Relaxed crystal structures

YGeBr (P4/nmm), relaxed in r2SCAN:
{"group": "P4/nmm", "origin": 2, "cell": {"a": 3.886, "c": 9.756}, "sites": [["Y", "2c", 0.25, 0.25, 0.2247], ["Ge", "2a", 0.75, 0.25, 0], ["Br", "2c", 0.25, 0.25, 0.6398]]}

ThSiTe (P4/nmm), relaxed in r2SCAN:
{"group": "P4/nmm", "origin": 2, "cell": {"a": 4.163, "c": 9.384}, "sites": [["Th", "2c", 0.25, 0.25, 0.2452], ["Si", "2a", 0.75, 0.25, 0], ["Te", "2c", 0.25, 0.25, 0.6247]]}
